Orthorhombic CaGa2S2Se2 from first principles

CaGa2S2Se2 was built from SrGa2S2Se2 (Cccm; itself a constructed crystal) by replacing Sr by Ca.

Method
We optimised the atoms and lattice with plane-wave HSE06, keeping the symmetry. For comparison we relaxed it with r2SCAN and the machine-learned potential SevenNet-l3i5.

Computing times, on virtual CPUs of a shared AMD EPYC server
Method | k-points | One run
HSE06 | 4×4×2 | 2.4 min on 2 CPUs
r2SCAN | 5×5×3 | 99 s on 1 CPU
r2SCAN+rVV10 | 5×5×3 | 53 s on 1 CPU
HSE12 | 3×3×2 | 90 s on 2 CPUs
SevenNet-l3i5 | n/a | under 1 s on 1 CPU
One run is the wall time to compute the 14-atom cell from scratch, at fixed geometry with those k-points, plus any analysis of its bands, orbitals and charges, which differs between methods. Semilocal runs correct the energies, forces and stresses of HSE06 and HSE12 for a coarse k-mesh, and a single run's time leaves them out.

The formation energy's elemental references include the S8 molecule.

Structure
data_CaGa2S2Se2
_symmetry_space_group_name_H-M 'Cccm'
_symmetry_Int_Tables_number 66
_cell_length_a 6.165
_cell_length_b 10.348
_cell_length_c 10.508
_cell_angle_alpha 90
_cell_angle_beta 90
_cell_angle_gamma 90
loop_
_atom_site_label
_atom_site_fract_x
_atom_site_fract_y
_atom_site_fract_z
S1 0.2776 0.5837 0
Ga1 0.0059 0.7325 0
Se1 0.25 0.25 0.1736
Ca1 0 0 0.25

Ca has 4 S at 3.09 and 4 Se at 3.12 Å; Ga has 2 S at 2.27 to 2.32 and 2 Se at 2.42 Å.

Properties
Band gap (eV): HSE06 gives 3.20, r2SCAN gives 2.56
Formation energy (eV/atom): HSE06 gives −1.191, r2SCAN gives −1.240, SevenNet-l3i5 gives −1.047
Volume per atom (Å³): HSE06 gives 23.94, r2SCAN gives 23.84, SevenNet-l3i5 gives 24.42
Bulk modulus (GPa): SevenNet-l3i5 gives 34
Harmonic-mean electron mass (m_e): r2SCAN gives 0.444
Harmonic-mean hole mass (m_e): r2SCAN gives 0.69

In HSE06 the gap is indirect.

Stability
At 0 K, HSE06 finds no imaginary vibration at the zone centre.